Relaxed surfaces of BGa3As4 (I-42m)

Miller indices refer to the conventional cell with roughly a = 5.5 Å, c = 10.8 Å. A slab's termination, or an adsorbate's site, needn't be the most stable one. Unless it was free, the lattice is the bulk crystal's, which may come from another functional.

A (110) slab (12 As, 3 B and 9 Ga atoms), relaxed in r2SCAN with the first 8 atoms held:
24
Lattice="6.6495 0 0 -2.176 6.2834 0 0 0 23.7975" pbc="T T F"
Ga 0 0 10.827
As 0.227 2.471 10.827
B 2.237 3.142 10.827
As 2.213 5.261 10.827
As 3.254 2.418 12.539
Ga 3.325 0 12.755
Ga -1.088 3.142 12.755
As -1.159 5.559 12.971
As -0.142 2.14 6.744
As 2.404 5.717 6.744
B 6.354 0.21 7.449
Ga 1.934 3.357 7.379
As -1.162 5.561 8.68
Ga -1.068 3.129 8.827
Ga 1.168 6.269 8.827
As 3.286 2.394 9.157
As 0.012 2.11 14.697
Ga 2.283 3.109 14.73
As 2.484 5.582 14.697
B -2.166 6.277 14.692
Ga 3.071 0.257 16.218
Ga 5.235 3.297 16.218
As -1.326 5.678 16.549
As 3.138 2.5 16.997

A (102) slab (24 As, 6 B and 18 Ga atoms), relaxed in r2SCAN:
48
Lattice="5.454 0 0 0 15.3739 0 0 0 23.914" pbc="T T F"
As 1.302 3.882 6.749
As 1.415 7.993 6.924
As 1.523 11.268 6.969
As 1.002 15.333 7.153
Ga 2.411 5.875 7.517
Ga 2.44 1.884 7.555
Ga 2.438 13.426 7.581
B 2.454 9.595 7.669
Ga 0.155 3.844 8.944
As 4.026 9.629 8.933
Ga 0.085 7.677 9.023
Ga 0.077 11.539 8.956
As 4.345 1.742 9.091
As 4.309 13.639 9.065
B 0.066 15.364 9.065
As 4.058 5.722 9.273
As 1.294 0.021 10.804
As 1.58 4.024 10.942
Ga 2.813 1.926 11.007
B 2.82 5.744 11.026
As 1.61 7.486 10.99
Ga 2.789 13.417 11.029
Ga 2.804 9.602 11.057
As 1.261 11.476 11.121
As 3.988 5.78 12.793
Ga 0.062 3.839 12.885
Ga 0.077 7.654 12.857
As 4.337 9.77 12.924
B 0.093 11.512 12.888
Ga 0.086 15.33 12.907
As 4.307 13.233 12.972
As 4.021 1.862 13.11
As 1.331 11.534 14.641
As 1.618 0.14 14.823
B 2.793 1.892 14.849
As 1.582 3.618 14.849
Ga 2.812 9.58 14.891
Ga 2.804 5.717 14.958
As 1.299 7.627 14.981
Ga 2.882 13.412 14.97
B 5.181 7.661 16.245
Ga 5.165 3.83 16.333
Ga 5.138 11.381 16.397
Ga 5.167 15.372 16.359
As 3.729 1.923 16.761
As 4.25 5.989 16.945
As 4.142 9.263 16.99
As 4.029 13.375 17.165

A (103) slab (16 As, 4 B and 12 Ga atoms), relaxed in r2SCAN with the first 13 atoms held:
32
Lattice="5.454 0 0 -2.727 9.8118 0 0 0 25.6038" pbc="T T F"
As -1.211 7.68 10.726
Ga 0 9.75 11.106
As 1.211 1.754 11.655
Ga 2.727 3.707 11.859
As 1.211 5.661 12.063
Ga 2.727 7.476 12.612
As 1.516 9.547 12.992
B 0 1.433 13.364
As 4.243 3.132 13.737
Ga 0 5.203 14.117
As -1.516 7.018 14.666
Ga 0 8.972 14.87
As 1.211 1.113 15.074
As -0.738 8.355 7.18
As 1.463 2.068 7.444
B 2.548 0.354 7.919
Ga 2.341 4.219 8.285
As 1.002 6.473 8.496
Ga 2.824 8.125 8.803
As 4.137 0.328 9.117
Ga 0.08 2.262 9.532
As 4.212 4.324 9.904
B -0.01 6.031 10.327
Ga 2.854 2.836 15.771
As 1.543 4.954 16.009
B 2.631 6.699 16.409
As 1.394 8.422 16.796
Ga 0.147 0.558 17.21
Ga -0.373 4.577 17.522
As 4.077 2.394 17.905
Ga -0.836 8.563 17.91
As 3.59 6.368 18.262

A (211) slab (20 As, 5 B and 15 Ga atoms), relaxed in r2SCAN with the first 14 atoms held:
40
Lattice="6.6495 0 0 -0.0608 10.1836 0 0 0 25.497" pbc="T T F"
As 3.193 5.837 10.614
B 4.413 1.447 11.134
As 2.403 2.068 11.388
Ga 3.264 7.993 11.729
As 0.956 8.581 12.203
Ga 2.176 4.355 12.324
As 6.565 5.301 12.711
Ga 1.088 0.717 12.919
As 5.43 1.469 12.993
B 6.589 7.263 13.514
As 4.579 7.883 13.768
Ga 5.501 3.625 14.109
As 3.193 4.213 14.583
Ga 4.352 10.17 14.704
As 3.023 7.076 7.243
Ga 5.085 5.898 7.557
As 1.868 3.929 7.704
Ga 4.214 3.651 7.991
As 0.941 0.067 8.071
Ga 2.951 9.165 8.429
B 2.147 5.791 8.725
As 0.207 6.536 9.035
Ga 1.197 2.173 9.244
As 5.474 2.696 9.845
Ga 0.026 8.843 9.888
As 4.38 9.684 10.322
Ga 5.519 5.075 10.523
As 2.154 0.953 15.024
Ga 3.338 6.5 15.392
As 1.028 7.321 15.359
B 2.227 2.814 15.942
As 0.168 3.624 16.264
Ga 1.207 9.467 16.488
Ga 6.209 6.011 16.768
As 5.567 10.075 16.888
Ga 5.182 2.195 17.288
B 4.136 8.937 17.666
As 4.125 6.872 17.757
As 2.913 2.374 17.959
As 2.592 9.985 18.442
